Relaxed crystal structures

Li4RhF7 (F-43m), relaxed in r2SCAN:
{"group": "F-43m", "cell": {"a": 8.323}, "sites": [["Li", "16e", 0.3729, 0.3729, 0.3729], ["Rh", "4a", 0, 0, 0], ["F", "4c", 0.25, 0.25, 0.25], ["F", "24f", 0.2399, 0, 0]]}

LiRhF6 (R-3), relaxed in r2SCAN:
{"group": "R-3", "cell": {"a": 4.961, "c": 13.508}, "sites": [["Li", "3b", 0, 0, 0.5], ["Rh", "3a", 0, 0, 0], ["F", "18f", 0.2924, -0.0255, 0.0805]]}

KRhF6 (R-3), relaxed in r2SCAN:
{"group": "R-3", "cell": {"a": 7.407, "c": 7.244}, "sites": [["K", "3b", 0, 0, 0.5], ["Rh", "3a", 0, 0, 0], ["F", "18f", 0.0641, 0.2288, 0.151]]}

ZnRhF6 (R-3), relaxed in r2SCAN:
{"group": "R-3", "cell": {"a": 4.979, "c": 13.661}, "sites": [["Zn", "3b", 0, 0, 0.5], ["Rh", "3a", 0, 0, 0], ["F", "18f", 0.3038, -0.0177, 0.082]]}

ZnRhF7 (Imma), relaxed in r2SCAN:
{"group": "Imma", "cell": {"a": 7.185, "b": 11.178, "c": 6.518}, "sites": [["Zn", "4c", 0.25, 0.25, 0.25], ["Rh", "4b", 0, 0, 0.5], ["F", "4e", 0, 0.25, 0.1582], ["F", "8h", 0, 0.4731, 0.7743], ["F", "16j", 0.1881, 0.3815, 0.4666]]}

CaRhF6 (R-3), relaxed in r2SCAN:
{"group": "R-3", "cell": {"a": 5.253, "c": 14.627}, "sites": [["Ca", "3b", 0, 0, 0.5], ["Rh", "3a", 0, 0, 0], ["F", "18f", 0.2928, -0.0043, 0.0769]]}

CaRhF7 (Imma), relaxed in r2SCAN:
{"group": "Imma", "cell": {"a": 8.144, "b": 11.986, "c": 6.379}, "sites": [["Ca", "4c", 0.25, 0.25, 0.25], ["Rh", "4b", 0, 0, 0.5], ["F", "4e", 0, 0.25, 0.1446], ["F", "8h", 0, 0.4868, 0.7831], ["F", "16j", 0.1657, 0.3893, 0.4813]]}

Li2RhF7 (P42/m), relaxed in r2SCAN:
{"group": "P4_2/m", "cell": {"a": 7.646, "c": 5.363}, "sites": [["Li", "4j", 0.1577, 0.0812, 0], ["Rh", "2c", 0, 0.5, 0], ["F", "2e", 0, 0, 0.25], ["F", "4j", 0.1835, 0.3373, 0], ["F", "8k", 0.3667, 0.106, 0.2526]]}

Li2RhF7 (C2/c), relaxed in r2SCAN:
{"group": "C2/c", "cell": {"a": 11.822, "b": 8.191, "c": 5.407, "beta": 89.91}, "sites": [["Li", "8f", 0.082, 0.108, 0.492], ["Rh", "4c", 0.25, 0.25, 0], ["F", "4e", 0, 0.9918, 0.25], ["F", "8f", 0.1343, 0.2711, 0.2367], ["F", "8f", 0.145, 0.273, 0.7476], ["F", "8f", 0.2231, 0.025, 0.9935]]}

Li2RhF7 (Cccm), relaxed in PBE:
{"group": "Cccm", "cell": {"a": 8.631, "b": 11.973, "c": 5.481}, "sites": [["Li", "8l", 0.1011, 0.9153, 0], ["Rh", "4e", 0.25, 0.25, 0], ["F", "4a", 0, 0, 0.25], ["F", "8l", 0.0332, 0.2274, 0], ["F", "16m", 0.2329, 0.3606, 0.2442]]}

ZnRhF7 (Imma), relaxed in PBE:
{"group": "Imma", "cell": {"a": 7.225, "b": 11.084, "c": 7.747}, "sites": [["Zn", "4c", 0.25, 0.25, 0.25], ["Rh", "4b", 0, 0, 0.5], ["F", "4e", 0, 0.25, 0.1705], ["F", "8h", 0, 0.44, 0.7206], ["F", "16j", 0.1903, 0.3866, 0.4383]]}
